Relaxed structures: Fm-3m Al(110) on Pm-3m TlCl(110)

11 cells of Al(110) on 6 of TlCl(110), with [3-3-2] along [1-12]; the film is strained by −0.3% and −0.3% in the plane and +0.5% along its normal. The learned potential PET-MAD placed the film on the substrate, for up to three pairs of terminations. DFT then relaxed up to 6 Å on each side of the interface, with the rest of the substrate held and the rest of the film rigid, and the same atoms of each slab alone.

The interface (Al99Cl42Tl42), relaxed in r2SCAN+rVV10:
183
Lattice="7.5924 5.3686 0 -7.5924 10.7372 0 0 0 43.2" pbc="T T F"
Cl 1.888 2.689 6.641
Tl -0.011 5.367 6.573
Tl 3.785 5.367 6.573
Tl 7.582 5.367 6.573
Cl -1.908 8.058 6.641
Cl 1.888 8.058 6.641
Cl 5.684 8.058 6.641
Tl -3.807 10.735 6.573
Tl -0.011 10.735 6.573
Tl 3.785 10.735 6.573
Cl -1.908 13.427 6.641
Cl 1.888 13.427 6.641
Cl -1.9 5.369 9.201
Cl 1.896 5.369 9.201
Cl 5.692 5.369 9.201
Cl -5.697 10.738 9.201
Cl -1.9 10.738 9.201
Cl 1.896 10.738 9.201
Tl 0.003 2.684 9.256
Tl -3.793 8.053 9.256
Tl 0.003 8.053 9.256
Tl 3.8 8.053 9.256
Tl -3.793 13.421 9.256
Tl 0.003 13.421 9.256
Tl 0 0 12.007
Cl -1.898 2.684 12.007
Cl 1.898 2.684 12.007
Tl -3.796 5.369 12.007
Tl 0 5.369 12.007
Tl 3.796 5.369 12.007
Cl -5.694 8.053 12.007
Cl -1.898 8.053 12.007
Cl 1.898 8.053 12.007
Tl -3.796 10.737 12.007
Tl 0 10.737 12.007
Cl -1.898 13.422 12.007
Tl 0 2.684 14.691
Tl 3.796 2.684 14.691
Cl -1.898 5.369 14.691
Cl 1.898 5.369 14.691
Cl 5.694 5.369 14.691
Tl -3.796 8.053 14.691
Tl 0 8.053 14.691
Tl 3.796 8.053 14.691
Cl -5.694 10.737 14.691
Cl -1.898 10.737 14.691
Cl 1.898 10.737 14.691
Tl 0 13.422 14.691
Tl 0 0 17.376
Cl -1.898 2.684 17.376
Cl 1.898 2.684 17.376
Tl -3.796 5.369 17.376
Tl 0 5.369 17.376
Tl 3.796 5.369 17.376
Cl -5.694 8.053 17.376
Cl -1.898 8.053 17.376
Cl 1.898 8.053 17.376
Tl -3.796 10.737 17.376
Tl 0 10.737 17.376
Cl -1.898 13.422 17.376
Cl 1.984 5.348 19.891
Cl 1.844 10.66 19.911
Cl -1.86 5.353 19.981
Cl 5.715 5.408 19.986
Tl 3.85 8.002 19.998
Tl -3.847 8.107 19.989
Tl -0.045 8.102 19.952
Cl -5.666 10.776 20.03
Tl 0.076 2.607 20.051
Tl -3.71 13.383 20.114
Tl 0.019 13.496 20.132
Cl -1.896 10.693 20.193
Tl 0.294 5.612 22.509
Tl 3.658 10.832 22.468
Cl 1.903 13.361 22.513
Tl 3.849 5.342 22.894
Tl -3.885 10.477 22.936
Tl 0.018 10.658 22.86
Cl 1.867 2.369 23.044
Cl -2.016 7.77 23.047
Cl 2.133 8.106 23.027
Cl -1.597 3.392 23.102
Tl 7.187 5.525 23.056
Cl -1.648 13.372 23.079
Al 2.302 1.713 25.31
Al -2.989 7.923 25.298
Al 1.772 8.414 25.342
Al -0.528 12.958 25.28
Al -1.104 3.581 25.369
Al 0.339 5.982 25.529
Al 5.146 6.445 25.479
Al -6.584 9.928 25.452
Al -1.742 10.441 25.477
Al 3.125 10.903 25.473
Al 3.723 4.057 25.576
Al -0.663 8.237 26.747
Al -4.17 10.153 26.674
Al 0.688 10.682 26.681
Al 2.046 13.098 26.681
Al -0.041 1.393 26.763
Al 1.317 3.798 26.832
Al -2.075 5.773 26.798
Al 2.726 6.271 26.822
Al 4.129 8.686 26.763
Al -2.835 12.587 26.775
Al -1.411 15.031 26.836
Al 5.151 6.49 28.249
Al -3.139 7.986 28.192
Al 1.697 8.488 28.225
Al -6.57 9.919 28.213
Al -1.741 10.409 28.213
Al 3.082 10.909 28.214
Al -5.2 12.328 28.229
Al -0.346 12.828 28.195
Al -1.071 3.576 28.262
Al 3.746 4.054 28.283
Al 0.318 6.018 28.255
Al -0.023 1.357 29.648
Al -2.101 5.783 29.648
Al -0.723 8.219 29.635
Al 4.111 8.708 29.644
Al -4.159 10.159 29.636
Al 0.665 10.659 29.634
Al -2.772 12.593 29.645
Al 2.049 13.091 29.624
Al 1.353 3.815 29.666
Al 2.732 6.257 29.657
Al -1.396 15.033 29.654
Al -1.06 3.574 31.077
Al 3.771 4.062 31.077
Al 0.32 6.014 31.077
Al 5.152 6.502 31.077
Al -3.131 7.966 31.077
Al 1.701 8.454 31.077
Al -6.582 9.918 31.077
Al -1.75 10.406 31.077
Al 3.081 10.895 31.077
Al -5.201 12.359 31.077
Al -0.37 12.847 31.077
Al -0.025 1.377 32.519
Al 1.356 3.817 32.519
Al -2.095 5.769 32.519
Al 2.736 6.257 32.519
Al -0.715 8.21 32.519
Al 4.117 8.698 32.519
Al -4.166 10.162 32.519
Al 0.665 10.65 32.519
Al -2.786 12.602 32.519
Al 2.046 13.09 32.519
Al -1.405 15.042 32.519
Al -1.059 3.572 33.895
Al 3.773 4.06 33.895
Al 0.321 6.012 33.895
Al 5.153 6.5 33.895
Al -3.13 7.965 33.895
Al 1.702 8.453 33.895
Al -6.581 9.917 33.895
Al -1.749 10.405 33.895
Al 3.082 10.893 33.895
Al -5.2 12.357 33.895
Al -0.369 12.845 33.895
Al -0.027 1.369 35.369
Al 1.353 3.81 35.369
Al -2.098 5.762 35.369
Al 2.734 6.25 35.369
Al -0.717 8.202 35.369
Al 4.114 8.69 35.369
Al -4.168 10.154 35.369
Al 0.663 10.642 35.369
Al -2.788 12.595 35.369
Al 2.044 13.083 35.369
Al -1.408 15.035 35.369
Al -1.064 3.565 36.696
Al 3.768 4.053 36.696
Al 0.317 6.005 36.696
Al 5.148 6.494 36.696
Al -3.134 7.958 36.696
Al 1.697 8.446 36.696
Al -6.585 9.91 36.696
Al -1.754 10.398 36.696
Al 3.078 10.886 36.696
Al -5.205 12.35 36.696
Al -0.373 12.838 36.696

The strained slab of Fm-3m Al(110) alone (Al99), relaxed in r2SCAN+rVV10:
99
Lattice="7.5924 5.3686 0 -7.5924 10.7372 0 0 0 25.6" pbc="T T F"
Al -1.043 3.561 7.136
Al 3.788 4.049 7.136
Al 0.337 6.001 7.136
Al 5.168 6.489 7.136
Al -3.114 7.953 7.136
Al 1.717 8.441 7.136
Al -6.565 9.905 7.136
Al -1.733 10.393 7.136
Al 3.098 10.882 7.136
Al -5.185 12.346 7.136
Al -0.353 12.834 7.137
Al -0.008 1.365 8.495
Al 1.373 3.805 8.495
Al -2.078 5.758 8.495
Al 2.753 6.246 8.495
Al -0.698 8.198 8.495
Al 4.134 8.686 8.495
Al -4.149 10.15 8.495
Al 0.683 10.638 8.495
Al -2.769 12.59 8.495
Al 2.063 13.078 8.495
Al -1.388 15.031 8.495
Al -1.043 3.561 9.938
Al 3.788 4.049 9.938
Al 0.337 6.001 9.938
Al 5.169 6.489 9.938
Al -3.114 7.953 9.938
Al 1.718 8.441 9.938
Al -6.565 9.906 9.938
Al -1.734 10.394 9.938
Al 3.098 10.882 9.938
Al -5.185 12.346 9.938
Al -0.353 12.834 9.938
Al -0.008 1.366 11.357
Al 1.373 3.806 11.357
Al -2.078 5.759 11.357
Al 2.753 6.247 11.357
Al -0.698 8.199 11.357
Al 4.134 8.687 11.357
Al -4.149 10.151 11.357
Al 0.683 10.639 11.357
Al -2.768 12.591 11.357
Al 2.063 13.079 11.357
Al -1.388 15.032 11.357
Al -1.043 3.563 12.791
Al 3.789 4.051 12.791
Al 0.338 6.003 12.791
Al 5.169 6.491 12.791
Al -3.113 7.955 12.791
Al 1.718 8.443 12.791
Al -6.565 9.908 12.791
Al -1.733 10.396 12.791
Al 3.098 10.884 12.791
Al -5.184 12.348 12.791
Al -0.352 12.836 12.791
Al -0.007 1.366 14.233
Al 1.373 3.806 14.233
Al -2.078 5.759 14.233
Al 2.753 6.247 14.233
Al -0.698 8.199 14.233
Al 4.134 8.687 14.233
Al -4.149 10.151 14.233
Al 0.683 10.639 14.233
Al -2.768 12.591 14.233
Al 2.063 13.079 14.233
Al -1.388 15.032 14.233
Al -1.042 3.561 15.609
Al 3.79 4.049 15.609
Al 0.339 6.002 15.609
Al 5.17 6.49 15.609
Al -3.112 7.954 15.609
Al 1.719 8.442 15.609
Al -6.563 9.906 15.609
Al -1.732 10.394 15.609
Al 3.1 10.882 15.609
Al -5.183 12.346 15.609
Al -0.351 12.834 15.609
Al -0.01 1.359 17.082
Al 1.371 3.799 17.082
Al -2.08 5.751 17.082
Al 2.751 6.239 17.082
Al -0.7 8.191 17.082
Al 4.131 8.679 17.082
Al -4.151 10.143 17.082
Al 0.68 10.632 17.082
Al -2.771 12.584 17.082
Al 2.061 13.072 17.082
Al -1.39 15.024 17.082
Al -1.046 3.554 18.41
Al 3.785 4.043 18.41
Al 0.334 5.995 18.41
Al 5.166 6.483 18.41
Al -3.117 7.947 18.41
Al 1.715 8.435 18.41
Al -6.568 9.899 18.41
Al -1.737 10.387 18.41
Al 3.095 10.875 18.41
Al -5.188 12.34 18.41
Al -0.356 12.828 18.41
